Relaxed point defects in Ta3N5LiTi (Pmm2)

Each is one defect in a periodic cell, named by the atoms that it adds and removes. Nearby atoms may have rearranged, and its site needn't be the most stable one. Unless it was free, the lattice is the bulk crystal's, which may come from another functional.

O in place of one N atom (Li12N59OTa36Ti12, net moment 1.7 μB), relaxed in r2SCAN:
120
Lattice="0 0 10.2696 -8.9397 0 -5.1348 0 -13.0677 0" pbc="T T T"
N -7.45 -6.532 -4.265
N -7.45 -9.253 -4.24
N -7.45 -3.817 -4.218
N -8.926 -11.742 -3.391
N -5.974 -11.742 -3.391
Ta -5.95 -7.953 -3.416
Ta -5.958 -5.105 -3.417
N -5.958 -1.325 -3.403
Ti -7.45 -10.397 -2.682
Ti -7.45 -2.591 -2.597
Ta -2.986 -13.066 -1.688
N -8.934 -9.297 -1.728
N -5.966 -9.297 -1.728
N -8.939 -6.532 -1.692
N -5.961 -6.532 -1.692
N -2.981 -6.535 -1.692
N -5.961 -3.772 -1.723
Ta -5.951 -0.026 -1.693
O -7.45 -11.766 -0.904
N -4.49 -11.771 -0.917
N -7.45 -1.265 -0.918
N -4.478 -1.297 -0.927
Ta -7.45 -7.988 -0.823
Ta -4.47 -7.99 -0.826
Ta -1.491 -7.991 -0.825
Ta -7.45 -5.078 -0.82
Ta -4.47 -5.078 -0.823
Ta -1.491 -5.078 -0.824
Li -5.929 -10.492 0.015
Li -2.981 -10.516 -0.004
Li -5.957 -2.552 -0.002
Li -2.982 -2.552 -0.006
Ta -4.473 -13.066 0.785
Ta -7.45 -0.023 0.835
Ta -1.495 0 0.792
N -7.45 -9.255 0.91
N -4.469 -9.249 0.915
N -1.489 -9.248 0.914
N -7.45 -6.535 0.866
N -4.47 -6.535 0.864
N -1.493 -6.534 0.866
N -7.45 -3.82 0.918
N -4.471 -3.823 0.917
N -1.491 -3.82 0.914
N -8.938 -11.746 1.716
N -5.962 -11.746 1.716
N -2.979 -11.746 1.726
Ta -5.96 -7.963 1.716
Ta -2.98 -7.964 1.717
Ta -0.01 -7.953 1.718
Ta -5.958 -5.107 1.717
Ta -2.982 -5.106 1.717
Ta -0.002 -5.105 1.717
N -5.961 -1.329 1.725
N -2.981 -1.321 1.726
N -0.002 -1.325 1.732
Ti -1.493 -2.581 2.543
Ti -7.45 -10.497 2.55
Ti -4.467 -10.51 2.552
Ti -1.484 -10.506 2.55
Ti -7.45 -2.587 2.556
Ti -4.472 -2.554 2.554
Ta -2.973 -13.066 3.447
N -5.96 -9.295 3.408
N -2.979 -9.297 3.409
N -5.96 -6.536 3.443
N -2.979 -6.535 3.443
N -5.959 -3.775 3.413
N -2.981 -3.773 3.41
N 0.001 -3.772 3.412
Ta -8.926 -0.001 3.447
Ta -5.974 -0.001 3.447
Ta -0.009 -0.026 3.442
N -7.45 -11.766 4.223
N -4.468 -11.774 4.21
N -1.47 -11.771 4.218
N -7.45 -1.298 4.225
N -4.468 -1.292 4.21
N -1.482 -1.297 4.208
Ta -7.45 -7.987 4.307
Ta -4.469 -7.991 4.31
Ta -1.49 -7.99 4.309
Ta -7.45 -5.079 4.314
Ta -4.469 -5.078 4.31
Ta -1.49 -5.078 4.312
Li -5.936 -10.53 5.109
Li -2.979 -10.516 5.131
Li -0.031 -10.492 5.15
Li -2.977 -2.552 5.129
Li -0.003 -2.552 5.133
Li -5.958 -2.545 5.128
Ta -7.45 -13.062 5.933
Ta -1.487 -13.066 5.92
Ta -4.465 0 5.927
N -4.471 -9.248 6.048
N -4.467 -6.534 6
N -1.49 -6.535 5.999
N -4.469 -3.82 6.049
N -1.49 -9.249 6.05
N -1.489 -3.823 6.052
N -2.981 -11.746 6.861
Ta -2.98 -7.964 6.852
Ta 0 -7.963 6.85
Ta -2.978 -5.106 6.852
Ta -0.002 -5.107 6.852
N -2.979 -1.321 6.861
N 0.001 -1.329 6.86
Ti -4.476 -10.506 7.685
Ti -1.493 -10.51 7.687
Ti -4.467 -2.581 7.678
Ti -1.487 -2.554 7.689
N -2.981 -9.297 8.544
N 0 -9.295 8.543
N -2.979 -3.773 8.544
N 0 -3.775 8.547
N 0 -6.536 8.577
N -1.492 -11.774 9.345
N -1.492 -1.292 9.345
Li -0.024 -10.53 10.243
Li -0.001 -2.545 10.262
